Relaxed structures: Im-3m Na(110) on P21/c LaVO4(001)

12 cells of Na(110) on 3 of LaVO4(001), with [1-1-1] along [010]; the film is strained by +0.2% and −1.8% in the plane and +1.1% along its normal. The learned potential PET-MAD placed the film on the substrate, for up to three pairs of terminations. DFT then relaxed up to 6 Å on each side of the interface, with the rest of the substrate held and the rest of the film rigid, and the same atoms of each slab alone.

The interface (36 La, 48 Na, 144 O and 36 V atoms), relaxed in r2SCAN+rVV10:
264
Lattice="0 7.2579 0 -20.1211 0 0 0 0 44.8" pbc="T T F"
O -16.322 4.621 7.282
O -9.615 4.621 7.282
O -2.908 4.621 7.282
O -16.767 1.456 7.874
O -10.059 1.456 7.874
O -3.353 1.456 7.874
O -18.678 6.176 7.952
O -11.97 6.176 7.952
O -5.263 6.176 7.952
V -17.636 4.872 8.318
V -10.929 4.872 8.318
V -4.222 4.872 8.318
O -18.82 3.582 8.505
O -12.114 3.582 8.505
O -5.407 3.582 8.505
La -14.363 4.83 8.693
La -7.656 4.83 8.693
La -0.949 4.83 8.693
O -14.483 7.222 8.732
O -7.776 7.222 8.732
O -1.069 7.222 8.732
La -18.927 1.166 9.042
La -12.22 1.166 9.042
La -5.513 1.166 9.042
V -15.662 1.186 9.076
V -8.955 1.186 9.076
V -2.248 1.186 9.076
O -14.641 2.527 9.473
O -7.934 2.527 9.473
O -1.227 2.527 9.473
O -16.701 5.187 9.736
O -9.994 5.187 9.736
O -3.287 5.187 9.736
O -16.686 0.877 10.417
O -9.979 0.877 10.417
O -3.272 0.877 10.417
O -19.052 6.583 10.697
O -12.345 6.583 10.697
O -5.638 6.583 10.697
O -14.388 4.795 11.223
O -7.681 4.795 11.223
O -0.974 4.795 11.223
O -19.242 2.116 11.277
O -12.535 2.116 11.277
O -5.827 2.116 11.277
V -13.446 6.089 11.872
V -6.739 6.089 11.872
V -0.032 6.089 11.872
La -16.838 6.136 11.966
La -10.132 6.136 11.966
La -3.425 6.136 11.966
O -16.986 3.654 12.206
O -10.279 3.654 12.206
O -3.572 3.654 12.206
O -14.593 0.034 12.287
O -7.886 0.034 12.287
O -1.179 0.034 12.287
La -14.781 2.502 12.364
La -8.073 2.502 12.364
La -1.366 2.502 12.364
V -18.157 2.448 12.55
V -11.45 2.448 12.55
V -4.743 2.448 12.55
O -17.222 1.128 13.115
O -10.515 1.128 13.115
O -3.808 1.128 13.115
O -19.069 5.652 13.092
O -12.362 5.652 13.092
O -5.655 5.652 13.092
O -19.251 2.857 13.776
O -12.544 2.857 13.776
O -5.837 2.857 13.776
O -14.827 4.401 13.996
O -8.12 4.401 13.996
O -1.413 4.401 13.996
O -15.009 1.606 14.68
O -8.302 1.606 14.68
O -1.595 1.606 14.68
O -16.857 6.13 14.656
O -10.149 6.13 14.656
O -3.443 6.13 14.656
V -15.905 4.827 15.238
V -9.198 4.827 15.238
V -2.491 4.827 15.238
La -19.295 4.766 15.398
La -12.588 4.766 15.398
La -5.881 4.766 15.398
O -19.46 7.24 15.541
O -12.753 7.24 15.541
O -6.046 7.24 15.541
O -17.066 3.611 15.619
O -10.358 3.611 15.619
O -3.652 3.611 15.619
La -17.231 1.137 15.762
La -10.524 1.137 15.762
La -3.817 1.137 15.762
V -13.914 1.198 15.923
V -7.207 1.198 15.923
V -0.5 1.198 15.923
O -19.669 2.501 16.505
O -12.962 2.501 16.505
O -6.255 2.501 16.505
O -14.809 5.235 16.481
O -8.102 5.235 16.481
O -1.395 5.235 16.481
O -14.992 0.772 17.165
O -8.284 0.772 17.165
O -1.577 0.772 17.165
O -17.274 6.486 17.385
O -10.567 6.486 17.385
O -3.86 6.486 17.385
O -19.304 4.757 18.045
O -12.597 4.757 18.045
O -5.89 4.757 18.045
O -17.456 2.023 18.069
O -10.75 2.023 18.069
O -4.042 2.023 18.069
V -18.352 6.06 18.627
V -11.645 6.06 18.627
V -4.938 6.06 18.627
La -15.035 6.121 18.788
La -8.328 6.121 18.788
La -1.621 6.121 18.788
O -15.2 3.647 18.931
O -8.493 3.647 18.931
O -1.786 3.647 18.931
O -19.513 0.018 19.009
O -12.806 0.018 19.009
O -6.099 0.018 19.009
La -19.678 2.492 19.151
La -12.971 2.492 19.151
La -6.264 2.492 19.151
V -16.361 2.431 19.312
V -9.654 2.431 19.312
V -2.947 2.431 19.312
O -15.409 1.128 19.894
O -8.702 1.128 19.894
O -1.995 1.128 19.894
O -17.257 5.652 19.87
O -10.55 5.652 19.87
O -3.843 5.652 19.87
O -17.439 2.857 20.554
O -10.732 2.857 20.554
O -4.025 2.857 20.554
O -19.721 4.401 20.774
O -13.015 4.401 20.774
O -6.307 4.401 20.774
O -15.044 6.13 21.434
O -8.337 6.13 21.434
O -1.63 6.13 21.434
O -19.904 1.606 21.458
O -13.197 1.606 21.458
O -6.49 1.606 21.458
V -14.066 4.835 22.017
V -7.354 4.843 22.021
V -0.647 4.839 22.023
La -17.411 4.833 22.118
La -10.702 4.829 22.139
La -3.996 4.834 22.12
O -17.55 0.043 22.344
O -10.849 0.036 22.326
O -4.131 0.045 22.341
O -15.221 3.625 22.416
O -8.506 3.631 22.424
O -1.801 3.629 22.421
La -15.344 1.128 22.573
La -8.646 1.137 22.572
La -1.931 1.129 22.571
V -18.731 1.265 22.644
V -12.025 1.258 22.641
V -5.313 1.269 22.638
O -17.825 2.643 23.244
O -11.1 2.618 23.242
O -4.406 2.646 23.236
O -19.638 5.259 23.269
O -12.942 5.26 23.26
O -6.224 5.269 23.261
O -19.712 0.899 24.04
O -13.01 0.896 24.028
O -6.285 0.916 24.041
O -15.52 6.403 24.346
O -8.811 6.429 24.298
O -2.102 6.404 24.355
O -15.698 1.992 24.822
O -8.974 2.002 24.834
O -2.291 1.99 24.816
O -10.925 4.826 25.224
O -4.253 4.833 25.34
O -17.664 4.836 25.373
La -19.992 6.123 25.466
La -13.274 6.126 25.453
La -6.576 6.15 25.459
La -18.027 2.459 25.602
La -11.303 2.465 25.612
La -4.626 2.459 25.594
V -9.85 6.132 25.661
V -3.156 6.137 25.712
V -16.567 6.155 25.713
O -13.531 3.672 25.995
O -6.841 3.69 26.026
O -0.137 3.656 26.018
O -17.734 0.124 26.23
O -11.021 0.09 26.191
O -4.303 0.118 26.227
V -14.697 2.367 26.168
V -7.997 2.381 26.195
V -1.308 2.353 26.176
O -13.736 1.036 26.76
O -0.357 1.018 26.78
O -7.012 1.063 26.779
O -8.676 5.875 26.896
O -15.455 5.849 26.997
O -2.053 5.812 26.996
O -9.255 2.735 27.345
O -2.553 2.742 27.321
O -15.927 2.76 27.325
Na -8.759 0.464 28.37
Na -2.073 0.499 28.399
Na -15.428 0.572 28.42
Na -14.207 4.292 28.393
Na -0.819 4.253 28.376
Na -7.659 4.393 28.369
Na -17.104 4.515 28.426
Na -12.128 0.344 28.471
Na -18.874 0.49 28.489
Na -5.446 0.636 28.517
Na -3.756 4.435 28.497
Na -10.634 3.809 28.923
Na -13.185 2.275 31.428
Na -6.504 3.123 31.387
Na -19.767 4.885 31.427
Na -13.165 5.863 31.429
Na -3.13 2.403 31.453
Na -16.564 3.093 31.509
Na -6.512 6.704 31.484
Na -16.567 6.763 31.545
Na -19.956 1.257 31.609
Na -9.827 1.268 31.589
Na -3.041 6.05 31.554
Na -9.715 4.987 31.74
Na -14.85 1.057 34.493
Na -4.789 1.057 34.493
Na -18.203 2.266 34.493
Na -8.143 2.266 34.493
Na -11.496 3.476 34.493
Na -1.436 3.476 34.493
Na -14.85 4.685 34.493
Na -4.789 4.685 34.493
Na -18.203 5.895 34.493
Na -8.143 5.895 34.493
Na -11.496 7.105 34.493
Na -1.436 7.105 34.493
Na -19.88 1.061 37.481
Na -9.819 1.061 37.481
Na -13.173 2.27 37.481
Na -3.112 2.27 37.481
Na -16.527 3.48 37.481
Na -6.466 3.48 37.481
Na -19.88 4.69 37.481
Na -9.819 4.69 37.481
Na -13.173 5.899 37.481
Na -3.112 5.899 37.481
Na -16.527 7.109 37.481
Na -6.466 7.109 37.481

The slab of P21/c LaVO4(001) alone (36 La, 144 O and 36 V atoms), relaxed in r2SCAN+rVV10:
216
Lattice="0 7.2579 0 -20.1211 0 0 0 0 33.6" pbc="T T F"
O -16.322 4.621 6.811
O -9.615 4.621 6.811
O -2.908 4.621 6.811
O -16.767 1.456 7.404
O -10.059 1.456 7.404
O -3.353 1.456 7.404
O -18.678 6.176 7.482
O -11.97 6.176 7.482
O -5.263 6.176 7.482
V -17.636 4.872 7.847
V -10.929 4.872 7.847
V -4.222 4.872 7.847
O -18.82 3.582 8.034
O -12.114 3.582 8.034
O -5.407 3.582 8.034
La -14.363 4.83 8.222
La -7.656 4.83 8.222
La -0.949 4.83 8.222
O -14.483 7.222 8.261
O -7.776 7.222 8.261
O -1.069 7.222 8.261
La -18.927 1.166 8.571
V -15.662 1.186 8.606
La -12.22 1.166 8.571
V -8.955 1.186 8.606
La -5.513 1.166 8.571
V -2.248 1.186 8.606
O -14.641 2.527 9.002
O -7.934 2.527 9.002
O -1.227 2.527 9.002
O -16.701 5.187 9.265
O -9.994 5.187 9.265
O -3.287 5.187 9.265
O -16.686 0.877 9.947
O -9.979 0.877 9.947
O -3.272 0.877 9.947
O -19.052 6.583 10.226
O -12.345 6.583 10.226
O -5.638 6.583 10.226
O -19.242 2.116 10.806
O -12.535 2.116 10.806
O -5.827 2.116 10.806
O -14.388 4.795 10.753
O -7.681 4.795 10.753
O -0.974 4.795 10.753
V -13.446 6.089 11.402
V -6.739 6.089 11.402
V -0.032 6.089 11.402
La -16.838 6.136 11.495
La -10.132 6.136 11.495
La -3.425 6.136 11.495
O -16.986 3.654 11.736
O -10.279 3.654 11.736
O -3.572 3.654 11.736
O -14.593 0.034 11.817
O -7.886 0.034 11.817
O -1.179 0.034 11.817
La -14.781 2.502 11.894
La -8.073 2.502 11.894
La -1.366 2.502 11.894
V -18.157 2.448 12.079
V -11.45 2.448 12.079
V -4.743 2.448 12.079
O -17.222 1.128 12.645
O -10.515 1.128 12.645
O -3.808 1.128 12.645
O -19.069 5.652 12.621
O -12.362 5.652 12.621
O -5.655 5.652 12.621
O -19.251 2.857 13.305
O -12.544 2.857 13.305
O -5.837 2.857 13.305
O -14.827 4.401 13.525
O -8.12 4.401 13.525
O -1.413 4.401 13.525
O -15.009 1.606 14.209
O -8.302 1.606 14.209
O -1.595 1.606 14.209
O -16.857 6.13 14.185
O -10.149 6.13 14.185
O -3.443 6.13 14.185
V -15.905 4.827 14.767
V -9.198 4.827 14.767
V -2.491 4.827 14.767
La -19.295 4.766 14.928
La -12.588 4.766 14.928
La -5.881 4.766 14.928
O -17.066 3.611 15.149
O -10.358 3.611 15.149
O -3.652 3.611 15.149
O -19.46 7.24 15.071
O -12.753 7.24 15.071
O -6.046 7.24 15.071
La -17.231 1.137 15.291
La -10.524 1.137 15.291
La -3.817 1.137 15.291
V -13.914 1.198 15.452
V -7.207 1.198 15.452
V -0.5 1.198 15.452
O -19.669 2.501 16.034
O -12.962 2.501 16.034
O -6.255 2.501 16.034
O -14.809 5.235 16.01
O -8.102 5.235 16.01
O -1.395 5.235 16.01
O -14.992 0.772 16.694
O -8.284 0.772 16.694
O -1.577 0.772 16.694
O -17.274 6.486 16.914
O -10.567 6.486 16.914
O -3.86 6.486 16.914
O -17.456 2.023 17.598
O -10.75 2.023 17.598
O -4.042 2.023 17.598
O -19.304 4.757 17.574
O -12.597 4.757 17.574
O -5.89 4.757 17.574
V -18.352 6.06 18.156
V -11.645 6.06 18.156
V -4.938 6.06 18.156
La -15.035 6.121 18.317
La -8.328 6.121 18.317
La -1.621 6.121 18.317
O -19.513 0.018 18.538
O -12.806 0.018 18.538
O -6.099 0.018 18.538
O -15.2 3.647 18.46
O -8.493 3.647 18.46
O -1.786 3.647 18.46
La -19.678 2.492 18.681
La -12.971 2.492 18.681
La -6.264 2.492 18.681
V -16.361 2.431 18.842
V -9.654 2.431 18.842
V -2.947 2.431 18.842
O -15.409 1.128 19.424
O -8.702 1.128 19.424
O -1.995 1.128 19.424
O -17.257 5.652 19.4
O -10.55 5.652 19.4
O -3.843 5.652 19.4
O -17.439 2.857 20.084
O -10.732 2.857 20.084
O -4.025 2.857 20.084
O -19.721 4.401 20.304
O -13.015 4.401 20.304
O -6.307 4.401 20.304
O -19.904 1.606 20.988
O -13.197 1.606 20.988
O -6.49 1.606 20.988
O -15.044 6.13 20.964
O -8.337 6.13 20.964
O -1.63 6.13 20.964
V -14.1 4.818 21.534
V -7.393 4.818 21.534
V -0.685 4.818 21.534
La -17.473 4.769 21.719
La -10.766 4.769 21.719
La -4.059 4.769 21.719
O -17.665 7.237 21.808
O -10.957 7.237 21.808
O -4.25 7.237 21.808
O -15.265 3.605 21.881
O -8.558 3.605 21.881
O -1.851 3.605 21.881
La -15.422 1.114 22.103
La -8.715 1.114 22.103
La -2.008 1.114 22.103
V -18.823 1.179 22.214
V -12.116 1.178 22.213
V -5.408 1.179 22.213
O -19.713 5.172 22.799
O -13.006 5.172 22.8
O -6.299 5.172 22.799
O -17.898 2.488 22.854
O -11.191 2.488 22.854
O -4.484 2.488 22.854
O -19.915 0.679 23.398
O -13.208 0.679 23.398
O -6.5 0.68 23.398
O -15.592 6.353 23.657
O -8.884 6.353 23.657
O -2.178 6.353 23.657
O -15.588 2.042 24.343
O -8.882 2.042 24.343
O -2.175 2.041 24.343
O -17.62 4.716 24.652
O -10.912 4.716 24.65
O -4.206 4.716 24.651
V -16.599 6.064 25.016
V -9.892 6.064 25.016
V -3.186 6.064 25.016
La -20.051 6.081 25.055
La -13.344 6.081 25.055
La -6.637 6.081 25.055
O -17.779 0.034 25.351
O -11.072 0.033 25.351
O -4.365 0.033 25.351
La -17.92 2.419 25.39
La -11.213 2.419 25.39
La -4.506 2.419 25.39
O -13.464 3.658 25.543
O -6.757 3.657 25.543
O -0.05 3.657 25.543
V -14.653 2.374 25.753
V -7.946 2.374 25.753
V -1.239 2.373 25.753
O -13.631 1.059 26.131
O -6.924 1.058 26.131
O -0.217 1.058 26.131
O -15.485 5.81 26.215
O -8.778 5.809 26.215
O -2.071 5.809 26.215
O -15.962 2.651 26.788
O -9.255 2.651 26.788
O -2.548 2.65 26.787

The strained slab of Im-3m Na(110) alone (48 Na atoms), relaxed in r2SCAN+rVV10:
48
Lattice="0 7.2579 0 -20.1211 0 0 0 0 22.4" pbc="T T F"
Na -14.861 1.067 6.717
Na -4.8 1.067 6.717
Na -18.214 2.277 6.717
Na -8.154 2.277 6.717
Na -11.507 3.486 6.717
Na -1.447 3.486 6.717
Na -14.861 4.696 6.717
Na -4.8 4.696 6.717
Na -18.214 5.906 6.717
Na -8.154 5.906 6.717
Na -11.507 7.115 6.717
Na -1.447 7.115 6.717
Na -19.891 1.067 9.708
Na -9.831 1.067 9.708
Na -13.184 2.277 9.708
Na -3.124 2.277 9.708
Na -16.538 3.486 9.708
Na -6.477 3.486 9.708
Na -19.891 4.696 9.708
Na -9.831 4.696 9.708
Na -13.184 5.906 9.708
Na -3.124 5.906 9.708
Na -16.538 7.115 9.708
Na -6.477 7.115 9.708
Na -14.86 1.062 12.695
Na -4.799 1.062 12.695
Na -18.213 2.271 12.695
Na -8.153 2.271 12.695
Na -11.506 3.481 12.695
Na -1.446 3.481 12.695
Na -14.86 4.691 12.695
Na -4.799 4.691 12.695
Na -18.213 5.9 12.695
Na -8.153 5.9 12.695
Na -11.506 7.11 12.695
Na -1.446 7.11 12.695
Na -19.89 1.066 15.683
Na -9.829 1.066 15.683
Na -13.183 2.275 15.683
Na -3.122 2.275 15.683
Na -16.536 3.485 15.683
Na -6.476 3.485 15.683
Na -19.89 4.695 15.683
Na -9.829 4.695 15.683
Na -13.183 5.904 15.683
Na -3.122 5.904 15.683
Na -16.536 7.114 15.683
Na -6.476 7.114 15.683
